Relaxed structures from a DFT study of these cases:
- solid Mo(C20H30Si)H2 (C20H30Si has SMILES Cc1c(C)c(C)[c-]([Si](C)(C)[c-]2c(C)c(C)c(C)c2C)c1C); molecular crystal, 4 formula units per primitive cell, hypothetical packing copied from the W analogue
- gaseous Mo(C20H30Si)H2 (C20H30Si has SMILES Cc1c(C)c(C)[c-]([Si](C)(C)[c-]2c(C)c(C)c(C)c2C)c1C); 4 formula units per primitive cell, hypothetical packing copied from the W analogue

They can include metastable forms, forms that only their symmetry keeps from distorting, and reference structures, such as a clean host or a free molecule. Many lattices were held, and may come from another functional.

The crystal (Mo(C20H30Si)H2), relaxed in rev-vdW-DF2 with the lattice free:
{"group": "P-1", "cell": {"a": 10.17, "b": 13.017, "c": 15.211, "alpha": 102.7, "beta": 106.03, "gamma": 96.4}, "sites": [["C", "2i", 0.0168, 0.9098, 0.1743], ["C", "2i", 0.0205, 0.7958, 0.0342], ["C", "2i", 0.0242, 0.7444, 0.6415], ["C", "2i", 0.0424, 0.5591, 0.3031], ["C", "2i", 0.0556, 0.9687, 0.2767], ["C", "2i", 0.0777, 0.7211, 0.9704], ["C", "2i", 0.0794, 0.8256, 0.1355], ["C", "2i", 0.0807, 0.1354, 0.9912], ["C", "2i", 0.0825, 0.0648, 0.9019], ["C", "2i", 0.0959, 0.2825, 0.606], ["C", "2i", 0.1341, 0.6854, 0.6191], ["C", "2i", 0.1347, 0.6214, 0.5271], ["C", "2i", 0.1531, 0.9703, 0.8872], ["C", "2i", 0.1563, 0.9459, 0.5454], ["C", "2i", 0.1969, 0.7819, 0.1895], ["C", "2i", 0.2126, 0.2518, 0.2129], ["C", "2i", 0.2333, 0.7785, 0.4488], ["C", "2i", 0.243, 0.4576, 0.0982], ["C", "2i", 0.2461, 0.666, 0.6912], ["C", "2i", 0.2516, 0.5639, 0.5461], ["C", "2i", 0.2592, 0.8778, 0.5248], ["C", "2i", 0.2749, 0.7087, 0.7957], ["C", "2i", 0.286, 0.4755, 0.4794], ["C", "2i", 0.2916, 0.3771, 0.033], ["C", "2i", 0.3085, 0.4929, 0.9143], ["C", "2i", 0.3171, 0.5922, 0.6471], ["C", "2i", 0.3253, 0.396, 0.9513], ["C", "2i", 0.33, 0.0715, 0.1333], ["C", "2i", 0.3353, 0.2762, 0.0472], ["C", "2i", 0.3701, 0.7536, 0.448], ["C", "2i", 0.3718, 0.1573, 0.4598], ["C", "2i", 0.3863, 0.3099, 0.9139], ["C", "2i", 0.3935, 0.2353, 0.9711], ["C", "2i", 0.4048, 0.6731, 0.375], ["C", "2i", 0.4078, 0.9107, 0.5671], ["C", "2i", 0.435, 0.5467, 0.6983], ["C", "2i", 0.4467, 0.3022, 0.834], ["C", "2i", 0.4729, 0.1451, 0.9609], ["C", "2i", 0.4744, 0.8349, 0.5207], ["C", "2i", 0.4836, 0.0105, 0.6433], ["H", "2i", 0.011, 0.593, 0.2415], ["H", "2i", 0.0175, 0.7059, 0.8954], ["H", "2i", 0.0359, 0.0098, 0.7036], ["H", "2i", 0.0424, 0.2362, 0.4206], ["H", "2i", 0.0446, 0.3053, 0.3329], ["H", "2i", 0.0468, 0.5006, 0.7009], ["H", "2i", 0.0601, 0.8992, 0.5462], ["H", "2i", 0.07, 0.8196, 0.6974], ["H", "2i", 0.0798, 0.6433, 0.9878], ["H", "2i", 0.0805, 0.8952, 0.8755], ["H", "2i", 0.0816, 0.3229, 0.8545], ["H", "2i", 0.1004, 0.2108, 0.554], ["H", "2i", 0.1053, 0.9209, 0.3232], ["H", "2i", 0.12, 0.2644, 0.6759], ["H", "2i", 0.1262, 0.991, 0.4915], ["H", "2i", 0.1279, 0.5165, 0.2969], ["H", "2i", 0.1296, 0.0439, 0.2915], ["H", "2i", 0.1411, 0.1959, 0.2311], ["H", "2i", 0.1655, 0.4211, 0.1254], ["H", "2i", 0.1716, 0.3265, 0.2141], ["H", "2i", 0.1739, 0.1975, 0.7991], ["H", "2i", 0.1785, 0.3478, 0.6102], ["H", "2i", 0.1857, 0.7559, 0.9778], ["H", "2i", 0.1888, 0.6959, 0.1576], ["H", "2i", 0.1902, 0.9641, 0.8249], ["H", "2i", 0.1947, 0.5142, 0.0611], ["H", "2i", 0.2003, 0.7921, 0.2639], ["H", "2i", 0.2008, 0.0048, 0.615], ["H", "2i", 0.209, 0.6569, 0.8217], ["H", "2i", 0.2202, 0.5276, 0.9283], ["H", "2i", 0.2286, 0.3969, 0.4767], ["H", "2i", 0.2429, 0.9743, 0.9483], ["H", "2i", 0.2523, 0.79, 0.8133], ["H", "2i", 0.2566, 0.0203, 0.1545], ["H", "2i", 0.2591, 0.4833, 0.4066], ["H", "2i", 0.2894, 0.4728, 0.8372], ["H", "2i", 0.2974, 0.8241, 0.1891], ["H", "2i", 0.3138, 0.27, 0.2696], ["H", "2i", 0.3162, 0.1192, 0.3846], ["H", "2i", 0.3181, 0.6063, 0.3353], ["H", "2i", 0.331, 0.5047, 0.1602], ["H", "2i", 0.3331, 0.1087, 0.5017], ["H", "2i", 0.3438, 0.2369, 0.4774], ["H", "2i", 0.3616, 0.0189, 0.0789], ["H", "2i", 0.3842, 0.7115, 0.8354], ["H", "2i", 0.3907, 0.8305, 0.6961], ["H", "2i", 0.3927, 0.342, 0.7816], ["H", "2i", 0.3965, 0.4668, 0.7048], ["H", "2i", 0.3978, 0.4726, 0.5027], ["H", "2i", 0.4034, 0.5553, 0.9474], ["H", "2i", 0.4153, 0.8228, 0.0238], ["H", "2i", 0.4191, 0.0402, 0.6872], ["H", "2i", 0.4213, 0.0043, 0.3093], ["H", "2i", 0.4232, 0.107, 0.1955], ["H", "2i", 0.432, 0.7113, 0.3226], ["H", "2i", 0.4361, 0.0913, 0.8886], ["H", "2i", 0.4398, 0.2181, 0.7967], ["H", "2i", 0.4422, 0.6594, 0.139], ["H", "2i", 0.466, 0.0967, 0.0107], ["H", "2i", 0.4843, 0.9254, 0.3875], ["H", "2i", 0.4872, 0.4623, 0.3393], ["H", "2i", 0.4882, 0.5982, 0.7704], ["H", "2i", 0.4951, 0.6399, 0.4077], ["H", "2i", 0.4955, 0.7221, 0.6306], ["Mo", "2i", 0.1629, 0.2369, 0.9112], ["Mo", "2i", 0.33, 0.7427, 0.5862], ["Si", "2i", 0.0743, 0.6681, 0.415], ["Si", "2i", 0.2415, 0.1825, 0.0995]]}

A free molecule (20 C, 32 H, 1 Mo and 1 Si atoms), relaxed in rev-vdW-DF2:
54
pbc="F F F"
H -2.561 2.191 -2.593
H -1.232 2.513 -3.733
H -1.212 3.236 -2.106
H -2.807 -1.611 -2.436
H -2.322 -0.833 -3.962
H -3.247 0.079 -2.744
H -2.718 1.808 2.724
H -1.385 2.937 2.422
H -1.444 2.024 3.95
H -2.476 -1.34 3.721
H -2.865 -1.946 2.092
H -3.371 -0.315 2.574
H 1.769 2.653 -2.647
H 2.368 2.261 -1.03
H 0.909 3.256 -1.21
H -1.182 -2.956 -1.822
H 0.473 -3.092 -1.214
H 0.194 -2.864 -2.949
H 0.723 3.101 1.821
H 2.158 2.259 1.222
H 1.788 2.236 2.955
H -1.136 -3.184 1.21
H -0.095 -3.182 2.653
H 0.63 -3.21 1.04
H 3.662 1.407 0.282
H 4.352 0.194 -0.817
H 4.386 -0.069 0.942
H 3.444 -2.66 0.842
H 3.633 -2.468 -0.915
H 2.189 -3.258 -0.263
H -2.272 -0.365 -0.072
H -1.649 1.606 0.058
C -1.474 2.331 -2.671
C -2.454 -0.67 -2.878
C -1.639 1.965 2.864
C -2.563 -1.054 2.657
C 1.455 2.392 -1.62
C -0.158 -2.572 -1.942
C 1.338 2.198 1.946
C -0.196 -2.79 1.624
C 3.776 0.331 0.114
C 2.9 -2.443 -0.092
C -0.728 1.135 -2.167
C -1.167 -0.218 -2.26
C -0.842 0.854 2.254
C -1.262 -0.505 2.161
C 0.603 1.158 -1.633
C -0.122 -1.081 -1.781
C 0.511 0.959 1.783
C -0.183 -1.291 1.634
C 1.012 -0.231 -1.395
C 0.953 -0.39 1.401
Si 2.2 -0.696 0.007
Mo -0.665 0.21 -0.002

A free molecule (20 C, 32 H, 1 Mo and 1 Si atoms), relaxed in rev-vdW-DF2:
54
pbc="F F F"
H 2.296 3.576 -0.067
H 1.736 3.983 -1.707
H 2.783 2.567 -1.441
H -0.863 3.38 2.049
H -0.772 4.547 0.706
H 0.718 3.929 1.46
H 3.491 -1.123 2.154
H 3.751 -1.455 0.43
H 3.399 -2.795 1.55
H 0.203 -0.576 4.005
H 1.942 -0.75 3.705
H 0.946 -2.195 4.01
H 0.683 1.461 -3.777
H 0.906 -0.204 -3.212
H 2.125 1.018 -2.832
H -2.552 1.838 1.729
H -3.302 0.824 0.479
H -3.236 2.577 0.262
H 2.697 -1.741 -1.605
H 1.156 -2.255 -2.322
H 2.051 -3.367 -1.279
H -1.784 -0.79 3.125
H -2.137 -2.43 2.529
H -2.728 -1.011 1.647
H -0.378 -1.664 -3.541
H -2.119 -1.385 -3.71
H -1.529 -2.895 -2.977
H -3.772 -1.103 -0.023
H -3.591 -2.421 -1.191
H -3.985 -0.782 -1.757
H 0.663 1.102 1.91
H 2.121 0.755 0.481
C 1.952 3.147 -1.018
C -0.298 3.652 1.147
C 3.16 -1.743 1.31
C 0.96 -1.205 3.518
C 1.043 0.846 -2.932
C -2.673 1.705 0.643
C 1.771 -2.307 -1.418
C -1.878 -1.402 2.216
C -1.345 -1.81 -3.048
C -3.393 -1.349 -1.02
C 0.73 2.303 -0.825
C -0.281 2.532 0.153
C 1.692 -1.592 1.058
C 0.698 -1.351 2.051
C 0.325 1.212 -1.668
C -1.349 1.597 -0.052
C 1.048 -1.798 -0.207
C -0.599 -1.394 1.433
C -0.995 0.762 -1.205
C -0.4 -1.692 0.007
Si -1.562 -1.042 -1.341
Mo 0.472 0.315 0.406
